Relaxed point defects in CaNb2O6 (Pnma)

Each is one defect in a periodic cell, named by the atoms that it adds and removes. Nearby atoms may have rearranged, and its site needn't be the most stable one. Unless it was free, the lattice is the bulk crystal's, which may come from another functional.

One O vacancy (Ca8Nb16O47, charge +2), loosely relaxed in r2SCAN:
71
Lattice="0 7.4868 -5.3546 0 7.4868 5.3546 11.1485 0 0" pbc="T T T"
O 8.78 6.989 -4.671
O 5.742 7.321 -4.145
O 0.285 7.157 -3.916
O 9.782 9.357 -3.593
O 3.263 7.135 -3.404
O 1.618 9.358 -2.982
Nb 9.556 7.541 -2.836
Ca 6.165 9.358 -2.816
Nb 1.603 3.796 -2.519
Ca 5.161 5.689 -2.516
Nb 1.574 7.43 -2.512
Nb 1.577 11.28 -2.513
O 9.52 5.612 -2.358
O 7.903 3.258 -1.994
O 7.902 7.95 -1.988
O 7.901 10.768 -1.989
O 1.386 5.622 -1.753
O 10.887 3.431 -1.43
O 10.876 7.808 -1.441
O 10.875 10.908 -1.439
O 5.249 3.37 -1.236
O 5.279 7.854 -1.209
O 5.279 10.862 -1.209
O 6.868 5.603 -0.884
O 6.868 13.112 -0.884
O 2.348 8 -0.658
O 2.35 10.714 -0.66
O 2.371 3.218 -0.647
O 3.894 5.685 -0.478
O 3.893 13.032 -0.477
Nb 7.176 3.777 -0.188
Ca 10.691 5.619 -0.214
Ca 10.692 13.096 -0.215
Nb 7.179 7.42 -0.131
Nb 7.179 11.294 -0.13
Nb 3.961 3.938 0.068
Nb 3.961 14.78 0.068
Ca 0.471 1.87 0.219
Nb 3.981 7.632 0.19
Ca 0.444 9.356 0.222
Nb 3.982 11.085 0.192
O 7.234 1.871 0.322
O 7.188 9.358 0.323
O 8.778 4.241 0.686
O 8.825 6.996 0.681
O 8.824 11.723 0.683
O 4.218 9.358 1.041
O 5.742 3.909 1.21
O 5.845 7.133 1.247
O 5.845 11.584 1.247
O 0.283 4.07 1.44
O 0.296 7.169 1.446
O 0.296 11.545 1.445
O 9.795 9.358 1.773
O 3.264 4.095 1.951
O 3.231 6.926 1.969
O 3.232 11.788 1.971
O 1.668 9.357 2.37
Nb 9.558 3.683 2.518
Nb 9.578 7.54 2.528
Ca 6.074 9.358 2.498
Nb 9.577 11.172 2.526
Ca 5.162 5.54 2.838
Nb 1.604 7.427 2.836
O 9.52 5.617 2.996
O 7.903 7.973 3.362
O 1.386 5.605 3.601
O 10.886 7.798 3.925
O 5.25 7.857 4.118
O 2.37 8.007 4.705
Nb 7.175 7.45 5.165

One Ca vacancy (Ca7Nb16O48, charge -2), loosely relaxed in r2SCAN:
71
Lattice="0 7.4868 -5.3546 0 7.4868 5.3546 11.1485 0 0" pbc="T T T"
Nb 3.983 7.568 -5.18
O 8.815 6.995 -4.72
O 5.894 7.158 -4.107
O 0.261 7.051 -3.874
O 9.738 9.357 -3.559
O 3.235 7.003 -3.344
Nb 9.571 7.549 -2.878
Ca 6.075 9.363 -2.879
O 1.633 9.363 -2.845
Nb 1.559 7.441 -2.554
Nb 1.557 11.284 -2.551
Nb 1.557 3.787 -2.469
Ca 5.077 5.616 -2.463
O 9.46 5.615 -2.376
O 7.905 3.25 -2.027
O 7.9 7.962 -2.022
O 7.9 10.764 -2.023
O 1.368 5.619 -1.728
O 10.857 3.482 -1.467
O 10.842 7.805 -1.436
O 10.844 10.918 -1.439
O 5.294 3.411 -1.244
O 5.268 7.817 -1.24
O 5.269 10.908 -1.24
O 6.902 5.615 -0.951
O 6.902 13.112 -0.951
O 2.415 3.273 -0.709
O 2.322 7.947 -0.642
O 2.322 10.774 -0.64
O 3.975 5.616 -0.282
O 3.976 13.109 -0.282
Nb 7.171 3.802 -0.192
Ca 10.679 5.609 -0.245
Nb 7.163 7.425 -0.182
Nb 7.164 11.3 -0.183
Ca 10.679 13.111 -0.245
Nb 3.99 3.674 0.181
Nb 3.958 7.546 0.182
Ca 0.475 9.362 0.202
Nb 3.958 11.18 0.181
O 7.202 1.876 0.303
O 7.198 9.363 0.287
O 8.814 4.244 0.637
O 8.808 6.994 0.636
O 8.808 11.733 0.637
O 4.235 9.363 0.943
O 4.257 1.875 0.975
O 5.891 4.081 1.243
O 5.875 7.165 1.247
O 5.876 11.562 1.246
O 0.288 7.164 1.412
O 0.282 11.557 1.416
O 0.262 4.185 1.48
O 9.793 9.358 1.725
O 3.236 4.231 2.014
O 3.217 7.004 2.014
O 3.217 11.72 2.015
O 1.616 9.362 2.343
Ca 6.06 9.363 2.45
Nb 9.572 3.66 2.466
Nb 9.569 7.53 2.511
Nb 9.581 11.169 2.502
Ca 5.077 5.624 2.892
Nb 1.551 7.445 2.879
O 9.462 5.619 2.977
O 7.902 7.99 3.328
O 1.369 5.619 3.628
O 10.857 7.754 3.883
O 5.293 7.827 4.112
O 2.411 7.965 4.646
Nb 7.169 7.434 5.17

One Ca vacancy (Ca7Nb16O48, charge -1, atomic moments summing to 0.8 μB), loosely relaxed in r2SCAN:
71
Lattice="0 7.4868 -5.3546 0 7.4868 5.3546 11.1485 0 0" pbc="T T T"
Nb 3.985 7.568 -5.185
O 8.818 6.997 -4.712
O 5.889 7.16 -4.107
O 0.268 7.05 -3.869
O 9.75 9.356 -3.572
O 3.238 7.008 -3.338
Nb 9.55 7.557 -2.872
Ca 6.059 9.363 -2.88
O 1.629 9.363 -2.848
Nb 1.56 3.775 -2.481
Ca 5.085 5.617 -2.459
Nb 1.582 7.422 -2.523
Nb 1.582 11.305 -2.52
O 9.468 5.617 -2.384
O 7.91 3.247 -2.025
O 7.892 7.965 -2.024
O 7.893 10.76 -2.024
O 1.364 5.619 -1.728
O 10.863 3.492 -1.474
O 10.843 7.807 -1.446
O 10.844 10.918 -1.447
O 5.298 3.412 -1.241
O 5.269 7.813 -1.237
O 5.269 10.913 -1.236
O 6.908 5.614 -0.946
O 6.91 13.111 -0.947
O 2.41 3.275 -0.716
O 2.324 7.947 -0.65
O 2.325 10.774 -0.65
O 3.974 5.615 -0.276
O 3.972 13.11 -0.277
Nb 7.168 3.803 -0.182
Ca 10.667 5.613 -0.245
Nb 7.156 7.426 -0.179
Nb 7.159 11.301 -0.177
Ca 10.666 13.108 -0.246
Nb 3.99 3.671 0.174
Nb 3.97 7.542 0.189
Ca 0.463 9.362 0.193
Nb 3.97 11.184 0.188
O 7.205 1.876 0.303
O 7.197 9.363 0.284
O 8.818 4.242 0.645
O 8.808 6.996 0.635
O 8.808 11.732 0.64
O 4.226 9.363 0.939
O 4.248 1.875 0.972
O 5.888 4.078 1.246
O 5.871 7.166 1.25
O 5.871 11.559 1.25
O 0.287 7.163 1.409
O 0.284 11.559 1.411
O 0.268 4.186 1.486
O 9.797 9.359 1.721
O 3.239 4.228 2.018
O 3.217 6.999 2.015
O 3.217 11.725 2.016
O 1.62 9.363 2.326
Nb 9.552 3.65 2.472
Nb 9.566 7.538 2.496
Ca 6.054 9.362 2.454
Nb 9.574 11.163 2.492
Ca 5.086 5.623 2.895
Nb 1.556 7.464 2.869
O 9.468 5.616 2.967
O 7.906 7.991 3.326
O 1.366 5.619 3.628
O 10.861 7.739 3.879
O 5.296 7.826 4.114
O 2.404 7.963 4.641
Nb 7.165 7.434 5.178

One Nb vacancy (Ca8Nb15O48, charge -5), loosely relaxed in r2SCAN:
71
Lattice="0 7.4868 -5.3546 0 7.4868 5.3546 11.1485 0 0" pbc="T T T"
Nb 3.983 7.573 -5.155
O 8.808 6.979 -4.722
O 5.908 7.151 -4.103
O 0.249 7.077 -3.927
O 9.79 9.322 -3.636
O 3.289 6.942 -3.338
O 1.666 9.217 -3.115
Nb 9.593 7.539 -2.879
Ca 6.117 9.394 -2.899
Nb 1.607 7.507 -2.556
Nb 1.621 3.788 -2.487
Ca 5.106 5.535 -2.475
O 9.479 5.606 -2.372
O 7.906 3.235 -2.05
O 7.884 10.766 -2.051
O 7.931 7.969 -2.03
O 1.305 5.565 -1.74
O 10.802 3.398 -1.435
O 10.863 7.812 -1.449
O 5.302 7.85 -1.252
O 10.621 10.841 -1.268
O 5.275 10.883 -1.273
O 5.305 3.442 -1.222
O 6.922 5.642 -0.991
O 6.903 13.123 -0.964
O 2.338 7.951 -0.665
O 2.301 3.286 -0.624
O 3.976 5.644 -0.36
O 2.329 10.69 -0.431
Nb 7.198 11.262 -0.3
O 3.969 13.126 -0.3
Nb 7.105 3.806 -0.199
Ca 10.651 5.59 -0.245
Nb 7.173 7.425 -0.183
Ca 10.682 13.02 -0.222
Nb 3.938 11.175 0.144
Nb 3.99 7.553 0.16
Ca 0.521 9.412 0.196
O 7.216 1.858 0.291
Ca 0.518 1.972 0.265
O 7.219 9.342 0.294
Nb 3.89 3.755 0.368
O 8.71 4.268 0.634
O 8.818 7.004 0.64
O 8.776 11.738 0.664
O 4.286 9.331 0.945
O 4.295 1.859 0.954
O 5.886 7.125 1.23
O 5.9 11.534 1.203
O 0.109 4.07 1.332
O 5.898 4.09 1.268
O 0.267 7.147 1.44
O 0.268 11.552 1.457
O 9.79 9.359 1.696
O 3.385 4.316 1.99
O 3.261 7.006 1.994
O 3.281 11.7 2.053
O 1.579 9.365 2.439
Nb 9.838 3.716 2.465
Nb 9.593 7.547 2.521
Ca 6.041 9.431 2.461
Nb 9.56 11.16 2.483
Ca 5.056 5.603 2.902
Nb 1.586 7.296 2.887
O 9.515 5.65 3.004
O 7.903 7.99 3.31
O 1.306 5.76 3.769
O 10.814 7.901 3.933
O 5.291 7.819 4.111
O 2.383 8.036 4.699
Nb 7.159 7.429 5.162

One Nb vacancy (Ca8Nb15O48, charge -4, atomic moments summing to 0.8 μB), loosely relaxed in r2SCAN:
71
Lattice="0 7.4868 -5.3546 0 7.4868 5.3546 11.1485 0 0" pbc="T T T"
Nb 3.985 7.578 -5.159
O 8.816 6.976 -4.728
O 5.909 7.147 -4.102
O 0.248 7.095 -3.937
O 9.78 9.334 -3.618
O 3.291 6.965 -3.34
O 1.641 9.25 -3.133
Nb 9.59 7.535 -2.893
Ca 6.085 9.385 -2.894
Nb 1.612 7.538 -2.565
Nb 1.624 3.792 -2.482
Ca 5.104 5.568 -2.452
O 9.479 5.609 -2.381
O 7.851 10.751 -2.052
O 7.923 3.229 -2.048
O 7.93 7.971 -2.031
O 1.316 5.585 -1.765
O 10.865 7.822 -1.459
O 10.818 3.403 -1.435
O 5.31 7.837 -1.253
O 10.629 10.841 -1.294
O 5.355 3.436 -1.203
O 5.276 10.885 -1.242
O 6.948 5.634 -0.97
O 6.915 13.111 -0.959
O 2.347 7.96 -0.673
O 2.293 3.296 -0.607
O 3.99 5.64 -0.352
O 2.31 10.698 -0.44
Ca 10.661 5.678 -0.304
O 3.966 13.125 -0.293
Nb 7.116 3.806 -0.2
Nb 7.177 7.434 -0.186
Nb 7.143 11.29 -0.214
Ca 10.704 13.037 -0.224
Nb 3.908 11.185 0.15
Ca 0.503 1.912 0.232
Nb 3.995 7.565 0.167
Ca 0.528 9.398 0.213
O 7.232 1.855 0.303
O 7.222 9.351 0.298
Nb 3.891 3.765 0.37
O 8.82 4.213 0.605
O 8.822 6.999 0.637
O 8.785 11.727 0.654
O 4.303 1.863 0.936
O 4.291 9.34 0.945
O 5.893 7.139 1.232
O 5.914 11.554 1.248
O 0.001 4.055 1.253
O 5.934 4.098 1.277
O 0.272 7.151 1.426
O 0.274 11.55 1.454
O 9.792 9.352 1.699
O 3.391 4.304 1.998
O 3.27 7.001 1.987
O 3.296 11.699 2.062
O 1.584 9.367 2.44
Nb 9.591 7.545 2.508
Ca 6.05 9.404 2.473
Nb 9.574 11.159 2.485
Nb 9.625 3.671 2.578
Ca 5.064 5.606 2.909
Nb 1.595 7.288 2.878
O 9.504 5.627 2.999
O 7.91 7.979 3.31
O 1.301 5.727 3.718
O 10.817 7.869 3.923
O 5.301 7.81 4.11
O 2.379 8.018 4.689
Nb 7.16 7.438 5.169

One interstitial O atom (Ca8Nb16O49, charge -2), loosely relaxed in r2SCAN:
73
Lattice="0 7.4868 -5.3546 0 7.4868 5.3546 11.1485 0 0" pbc="T T T"
Nb 3.981 7.527 -5.212
O 8.813 7.016 -4.666
O 5.854 7.17 -4.114
O 0.322 7.145 -3.948
O 9.84 9.321 -3.581
O 3.243 6.978 -3.352
O 1.629 9.362 -2.989
Ca 6.033 9.267 -2.868
Nb 9.516 7.543 -2.799
Nb 1.582 3.806 -2.531
Ca 5.054 5.613 -2.489
Nb 1.582 7.433 -2.535
Nb 1.582 11.302 -2.498
O 9.581 5.613 -2.372
O 7.907 10.756 -2.055
O 7.927 3.289 -1.931
O 7.926 7.939 -1.931
O 1.379 5.615 -1.742
O 10.899 3.42 -1.452
O 10.897 7.808 -1.454
O 10.836 10.903 -1.464
O 5.303 3.476 -1.191
O 6.949 5.614 -1.218
O 5.304 7.749 -1.189
O 5.294 10.869 -1.239
O 6.945 13.098 -0.867
O 2.331 3.228 -0.68
O 2.328 7.997 -0.677
O 2.311 10.751 -0.664
O 3.951 13.099 -0.35
O 3.963 5.611 -0.231
Ca 10.726 5.612 -0.233
Nb 7.173 11.219 -0.16
Ca 10.627 13.101 -0.219
Nb 7.138 4.023 -0.018
Nb 7.134 7.212 -0.017
Nb 3.982 11.179 0.144
Ca 0.461 1.87 0.202
Nb 3.971 3.652 0.199
Nb 3.967 7.565 0.198
Ca 0.461 9.358 0.201
O 7.211 1.897 0.302
O 7.21 9.328 0.306
O 9.007 4.04 0.526
O 9.009 7.191 0.525
O 8.812 11.698 0.691
O 4.112 1.811 0.945
O 4.109 9.413 0.943
O 7.165 5.618 1.187
O 5.854 11.542 1.241
O 5.7 3.776 1.327
O 5.694 7.453 1.329
O 0.322 4.071 1.419
O 0.322 7.153 1.418
O 0.322 11.569 1.408
O 9.842 9.39 1.775
O 3.216 4.247 2.03
O 3.212 6.978 2.03
O 3.243 11.735 2.002
Nb 9.55 3.677 2.443
Nb 9.548 7.539 2.443
O 1.629 9.353 2.365
Ca 6.035 9.447 2.486
Nb 9.519 11.163 2.555
Ca 5.316 5.614 2.805
O 9.535 5.611 2.909
Nb 1.579 7.426 2.854
O 7.907 7.955 3.298
O 1.312 5.614 3.632
O 10.837 7.81 3.889
O 5.294 7.842 4.116
O 2.31 7.96 4.694
Nb 7.172 7.499 5.197

One interstitial O atom (Ca8Nb16O49, charge -1, atomic moments summing to 0.9 μB), loosely relaxed in r2SCAN:
73
Lattice="0 7.4868 -5.3546 0 7.4868 5.3546 11.1485 0 0" pbc="T T T"
Nb 3.98 7.543 -5.19
O 8.809 7.02 -4.677
O 5.862 7.185 -4.109
O 0.307 7.152 -3.944
O 9.82 9.334 -3.593
O 3.242 6.992 -3.346
O 1.631 9.362 -2.985
Ca 6.036 9.313 -2.875
Nb 9.522 7.542 -2.812
Nb 1.575 3.804 -2.532
Ca 5.055 5.613 -2.503
Nb 1.575 7.436 -2.535
Nb 1.595 11.302 -2.498
O 9.556 5.612 -2.379
O 7.916 3.282 -1.951
O 7.917 7.946 -1.951
O 7.907 10.755 -2.046
O 1.371 5.614 -1.752
O 10.883 3.417 -1.455
O 10.883 7.809 -1.455
O 10.84 10.9 -1.452
O 5.293 3.448 -1.209
O 6.905 5.614 -1.164
O 5.293 7.777 -1.208
O 5.285 10.891 -1.242
O 6.935 13.1 -0.863
O 2.317 3.232 -0.675
O 2.314 7.992 -0.672
O 2.323 10.74 -0.657
O 3.924 5.612 -0.287
O 3.956 13.099 -0.307
Ca 10.737 5.613 -0.23
Nb 7.167 11.235 -0.163
Ca 10.641 13.1 -0.215
Nb 7.155 3.959 -0.068
Nb 7.154 7.277 -0.065
Ca 0.458 1.876 0.209
Nb 3.961 3.668 0.166
Nb 3.958 7.55 0.164
Ca 0.457 9.351 0.208
Nb 3.98 11.162 0.166
O 7.191 1.914 0.3
O 7.192 9.312 0.302
O 8.992 4.084 0.534
O 8.993 7.143 0.535
O 8.809 11.695 0.678
O 4.172 1.848 0.942
O 4.172 9.376 0.941
O 7.321 5.616 1.231
O 5.862 11.528 1.245
O 5.733 3.939 1.289
O 5.73 7.29 1.291
O 0.321 4.066 1.431
O 0.321 7.159 1.431
O 0.307 11.561 1.411
O 9.821 9.377 1.761
O 3.222 4.244 2.018
O 3.221 6.98 2.019
O 3.243 11.72 2.008
O 1.632 9.353 2.369
Nb 9.563 3.673 2.472
Nb 9.563 7.546 2.475
Ca 6.036 9.4 2.48
Nb 9.523 11.163 2.54
Ca 5.18 5.613 2.914
O 9.55 5.612 2.922
Nb 1.595 7.426 2.853
O 7.908 7.958 3.309
O 1.328 5.614 3.634
O 10.84 7.814 3.903
O 5.285 7.821 4.114
O 2.322 7.971 4.7
Nb 7.166 7.485 5.194

One interstitial Ca atom (Ca9Nb16O48, charge +2), loosely relaxed in r2SCAN:
73
Lattice="0 7.4868 -5.3546 0 7.4868 5.3546 11.1485 0 0" pbc="T T T"
Nb 3.983 7.569 -5.155
O 8.806 6.969 -4.732
O 5.873 7.158 -4.122
O 0.279 7.144 -3.914
O 9.808 9.337 -3.677
O 3.244 7.008 -3.305
O 1.615 9.347 -2.971
Nb 9.607 7.503 -2.888
Ca 6.057 9.421 -2.929
Nb 1.604 3.819 -2.486
Ca 5.095 5.613 -2.5
Nb 1.602 7.42 -2.491
Nb 1.614 11.272 -2.498
O 9.481 5.612 -2.362
O 7.923 3.205 -2.102
O 7.922 8.021 -2.102
O 7.908 10.878 -2.091
O 1.321 5.615 -1.724
O 10.832 3.414 -1.44
O 10.831 7.814 -1.441
O 10.873 10.885 -1.411
O 5.29 3.392 -1.285
O 5.289 7.833 -1.285
O 5.236 10.926 -1.249
O 6.937 5.613 -0.978
O 6.822 13.1 -1.008
O 2.343 3.255 -0.665
O 2.34 7.968 -0.663
O 2.338 10.737 -0.669
Nb 7.168 3.747 -0.339
O 3.96 5.612 -0.329
Nb 7.167 7.481 -0.336
Ca 10.7 13.1 -0.254
Ca 10.653 5.614 -0.194
Nb 7.159 11.296 -0.168
O 3.888 13.099 -0.207
Nb 4.007 3.688 0.136
Nb 4.004 7.539 0.134
O 7.194 1.846 0.221
Ca 0.516 1.876 0.209
Ca 0.514 9.352 0.209
O 7.191 9.381 0.219
Nb 3.983 11.144 0.198
O 8.807 11.746 0.623
O 8.716 4.236 0.682
O 8.716 6.991 0.68
O 4.241 1.89 0.939
O 4.241 9.336 0.939
O 5.898 4.107 1.193
O 5.898 7.117 1.194
O 5.873 11.554 1.232
O 0.284 4.042 1.432
O 0.283 7.185 1.434
O 0.279 11.566 1.441
O 9.807 9.373 1.68
O 3.223 4.209 1.976
O 3.222 7.015 1.975
O 3.246 11.703 2.05
Ca 7.428 5.614 2.17
Ca 6.057 9.291 2.425
O 1.615 9.367 2.384
Nb 9.668 3.585 2.491
Nb 9.667 7.634 2.496
Nb 9.611 11.204 2.465
O 9.58 5.614 2.898
Nb 1.616 7.454 2.853
Ca 4.723 5.614 3.011
O 7.906 7.837 3.265
O 1.379 5.614 3.578
O 10.874 7.829 3.944
O 5.235 7.786 4.106
O 2.337 7.973 4.688
Nb 7.158 7.419 5.187

One interstitial Nb atom (Ca8Nb17O48, charge +5), loosely relaxed in r2SCAN:
73
Lattice="0 7.4868 -5.3546 0 7.4868 5.3546 11.1485 0 0" pbc="T T T"
Nb 3.989 7.571 -5.14
O 8.781 6.955 -4.759
O 5.897 7.126 -4.146
O 0.268 7.135 -3.944
O 9.778 9.322 -3.725
O 3.276 7.047 -3.279
O 1.59 9.352 -2.981
Nb 9.628 7.471 -2.933
Ca 6.062 9.444 -2.913
Nb 1.592 3.83 -2.529
Ca 5.082 5.611 -2.499
Nb 1.593 7.427 -2.538
Nb 1.597 11.269 -2.459
O 9.447 5.614 -2.366
O 7.957 3.18 -2.075
O 7.955 8.044 -2.078
O 7.891 10.927 -2.14
O 1.341 5.617 -1.759
O 10.83 3.432 -1.472
O 10.829 7.799 -1.473
O 10.862 10.893 -1.407
O 6.864 13.098 -1.299
O 5.343 3.426 -1.164
O 5.343 7.795 -1.162
O 5.244 10.917 -1.231
O 6.986 5.611 -1.023
O 2.313 3.256 -0.667
O 2.31 7.966 -0.664
O 2.344 10.733 -0.667
Nb 7.161 3.744 -0.414
Nb 7.162 7.477 -0.419
O 3.999 5.611 -0.277
Ca 10.661 13.102 -0.278
Ca 10.701 5.616 -0.212
Nb 7.148 11.241 -0.187
O 3.891 13.098 -0.158
Ca 0.501 1.887 0.187
O 7.223 1.854 0.237
Nb 3.895 3.69 0.169
Nb 3.892 7.531 0.17
Ca 0.502 9.347 0.188
O 7.221 9.368 0.234
Nb 3.99 11.137 0.214
O 8.78 11.759 0.598
O 8.625 4.35 0.799
O 8.625 6.877 0.8
O 4.294 1.923 0.934
O 4.293 9.299 0.934
O 5.897 11.583 1.209
O 6.113 4.295 1.385
O 6.114 6.92 1.387
O 0.269 11.578 1.411
O 0.239 4.052 1.451
O 0.24 7.174 1.451
O 9.779 9.392 1.632
O 3.213 4.194 1.977
O 3.211 7.028 1.977
Nb 7.488 5.611 2.13
O 3.277 11.663 2.074
Ca 6.062 9.268 2.441
O 1.592 9.365 2.375
Nb 9.628 11.243 2.424
Nb 9.693 3.521 2.47
Nb 9.696 7.707 2.471
O 9.405 5.614 2.908
Nb 1.598 7.474 2.89
Ca 4.661 5.612 3.037
O 7.89 7.783 3.213
O 1.367 5.615 3.564
O 10.862 7.823 3.949
O 5.243 7.792 4.123
O 2.342 7.976 4.692
Nb 7.147 7.468 5.168

One interstitial Nb atom (Ca8Nb17O48, charge +6, atomic moments summing to 0.8 μB), loosely relaxed in r2SCAN:
73
Lattice="0 7.4868 -5.3546 0 7.4868 5.3546 11.1485 0 0" pbc="T T T"
Nb 3.982 7.568 -5.128
O 8.782 6.963 -4.777
O 5.902 7.146 -4.123
O 0.269 7.13 -3.959
O 9.768 9.309 -3.739
O 3.287 7.063 -3.265
Nb 9.652 7.451 -2.965
O 1.589 9.355 -3.001
Ca 6.021 9.393 -2.877
Nb 1.593 3.836 -2.535
Ca 5.077 5.61 -2.497
Nb 1.592 7.44 -2.545
Nb 1.605 11.273 -2.459
O 9.429 5.612 -2.366
O 7.85 11.01 -2.194
O 7.972 3.159 -2.089
O 7.967 8.059 -2.091
O 1.344 5.618 -1.779
O 10.831 3.435 -1.49
O 10.83 7.795 -1.491
O 10.862 10.877 -1.417
O 5.244 10.912 -1.221
O 6.851 13.099 -1.206
O 5.369 3.446 -1.121
O 5.365 7.772 -1.124
O 6.997 5.61 -1.039
O 2.294 3.235 -0.684
O 2.293 7.979 -0.675
O 2.346 10.739 -0.676
Nb 7.224 3.751 -0.46
Nb 7.219 7.471 -0.458
O 3.961 5.606 -0.297
Ca 10.671 13.105 -0.3
Ca 10.706 5.618 -0.223
Nb 7.135 11.226 -0.169
O 3.905 13.097 -0.118
Ca 0.496 1.89 0.175
Nb 3.863 3.684 0.155
Nb 3.864 7.518 0.154
Ca 0.498 9.345 0.174
Nb 3.984 11.121 0.227
O 7.205 1.888 0.269
O 7.202 9.339 0.256
O 8.781 11.753 0.579
O 8.62 4.354 0.809
O 8.617 6.874 0.811
O 4.291 1.932 0.935
O 4.293 9.285 0.932
O 5.901 11.559 1.23
O 0.222 4.047 1.442
O 6.09 4.455 1.426
O 6.083 6.766 1.418
O 0.222 7.18 1.445
O 0.269 11.584 1.395
O 9.769 9.403 1.615
O 3.214 4.196 1.964
O 3.214 7.026 1.968
O 3.288 11.649 2.086
Nb 7.577 5.616 2.269
Nb 9.718 3.497 2.449
O 1.592 9.364 2.351
Nb 9.656 11.261 2.39
Nb 9.719 7.73 2.451
Ca 6.022 9.313 2.474
O 9.467 5.613 2.935
Nb 1.61 7.489 2.885
Ca 4.648 5.611 3.076
O 7.852 7.701 3.165
O 1.368 5.617 3.539
O 10.863 7.843 3.938
O 5.248 7.8 4.137
O 2.345 7.969 4.683
Nb 7.133 7.492 5.188

One interstitial Nb atom (Ca8Nb17O48, charge +4, atomic moments summing to 0.9 μB), loosely relaxed in r2SCAN:
73
Lattice="0 7.4868 -5.3546 0 7.4868 5.3546 11.1485 0 0" pbc="T T T"
Nb 3.994 7.567 -5.142
O 8.778 6.97 -4.744
O 5.894 7.13 -4.146
O 0.272 7.145 -3.941
O 9.783 9.328 -3.714
O 3.258 7.037 -3.295
O 1.595 9.358 -2.972
Nb 9.57 7.492 -2.894
Ca 6.066 9.409 -2.901
Nb 1.571 3.835 -2.536
Ca 5.066 5.611 -2.501
Nb 1.571 7.425 -2.546
Nb 1.627 11.276 -2.453
O 9.469 5.615 -2.371
O 7.876 11.011 -2.194
O 7.939 3.19 -2.066
O 7.935 8.034 -2.069
O 1.339 5.617 -1.749
O 10.826 3.428 -1.465
O 10.825 7.804 -1.467
O 10.868 10.885 -1.396
O 5.313 3.427 -1.199
O 5.311 7.795 -1.2
O 5.24 10.903 -1.239
O 6.844 13.097 -1.208
O 6.965 5.61 -1.078
O 2.314 3.254 -0.664
O 2.31 7.968 -0.661
O 2.345 10.729 -0.659
Nb 7.129 3.788 -0.324
O 3.977 5.61 -0.271
Nb 7.128 7.427 -0.328
Ca 10.704 5.617 -0.212
Nb 7.146 11.263 -0.197
O 3.904 13.097 -0.185
Ca 10.66 13.103 -0.249
Ca 0.505 1.887 0.194
O 7.215 1.854 0.184
Nb 3.911 3.683 0.152
Nb 3.909 7.54 0.151
Ca 0.506 9.347 0.196
O 7.214 9.367 0.182
Nb 3.996 11.142 0.211
O 8.779 11.743 0.613
O 8.683 4.346 0.774
O 8.684 6.884 0.773
O 4.288 1.914 0.941
O 4.288 9.307 0.941
O 5.895 11.578 1.208
O 6.056 4.246 1.335
O 6.056 6.972 1.334
O 0.273 11.568 1.414
O 0.261 4.054 1.454
O 0.259 7.172 1.457
O 9.785 9.386 1.643
O 3.225 4.198 1.985
O 3.223 7.023 1.984
Nb 7.556 5.616 2.137
O 3.26 11.671 2.06
O 1.597 9.358 2.384
Nb 9.725 3.534 2.472
Nb 9.723 7.694 2.472
Ca 6.066 9.302 2.453
Nb 9.571 11.227 2.462
O 9.467 5.612 2.94
Nb 1.629 7.469 2.893
Ca 4.733 5.612 3.007
O 7.873 7.696 3.159
O 1.362 5.615 3.581
O 10.867 7.83 3.958
O 5.24 7.805 4.115
O 2.343 7.979 4.699
Nb 7.143 7.441 5.156

O in place of one Ca atom (Ca7Nb16O49, charge +2, atomic moments summing to 1.7 μB), loosely relaxed in r2SCAN:
72
Lattice="0 7.4868 -5.3546 0 7.4868 5.3546 11.1485 0 0" pbc="T T T"
Nb 4.026 7.532 -5.186
O 8.847 6.963 -4.681
O 5.888 7.155 -4.13
O 0.283 7.046 -3.851
O 9.786 9.317 -3.494
O 3.239 6.98 -3.323
Ca 6.078 9.353 -2.953
Nb 9.575 7.475 -2.813
O 1.646 9.356 -2.808
Nb 1.717 3.775 -2.48
Ca 5.142 5.589 -2.487
Nb 1.605 7.434 -2.506
Nb 1.602 11.303 -2.496
O 9.58 5.508 -2.294
O 7.888 7.929 -2.063
O 7.895 10.76 -2.062
O 7.896 3.249 -2.036
O 1.309 5.557 -1.739
O 10.84 7.762 -1.394
O 10.843 10.923 -1.394
O 10.788 3.029 -1.281
O 5.287 7.82 -1.28
O 5.285 10.886 -1.288
O 5.301 3.405 -1.241
O 6.93 5.611 -0.94
O 6.928 13.109 -0.949
O 2.385 3.274 -0.701
O 10.938 1.862 -0.573
O 2.281 7.896 -0.616
O 2.284 10.8 -0.618
O 3.973 5.61 -0.313
Nb 7.064 7.476 -0.254
Nb 7.066 11.297 -0.29
O 3.974 13.088 -0.31
Nb 7.205 3.828 -0.175
Ca 10.719 5.626 -0.168
Ca 10.703 13.052 -0.182
Nb 3.974 7.502 0.136
Nb 3.983 11.159 0.146
Nb 4.027 3.643 0.18
Ca 0.472 9.342 0.22
O 7.255 1.872 0.296
O 7.241 9.356 0.273
O 8.772 6.952 0.617
O 8.773 11.74 0.615
O 8.851 4.245 0.68
O 4.199 9.349 0.881
O 4.229 1.861 0.957
O 5.888 4.064 1.228
O 5.843 7.177 1.209
O 5.849 11.526 1.198
O 0.284 4.141 1.501
O 0.229 7.193 1.601
O 0.224 11.507 1.604
O 9.773 9.34 1.715
O 3.236 4.239 2.024
O 3.278 6.977 2.006
O 3.282 11.729 2.003
Nb 9.428 7.453 2.317
Nb 9.428 11.156 2.29
O 1.651 9.352 2.357
Ca 6.025 9.354 2.444
Nb 9.602 3.607 2.498
Ca 5.131 5.627 2.867
Nb 1.715 7.452 2.879
O 9.577 5.687 3.059
O 7.897 7.972 3.314
O 1.307 5.664 3.625
O 5.302 7.815 4.112
O 10.791 8.187 4.074
O 2.384 7.945 4.66
Nb 7.211 7.457 5.191
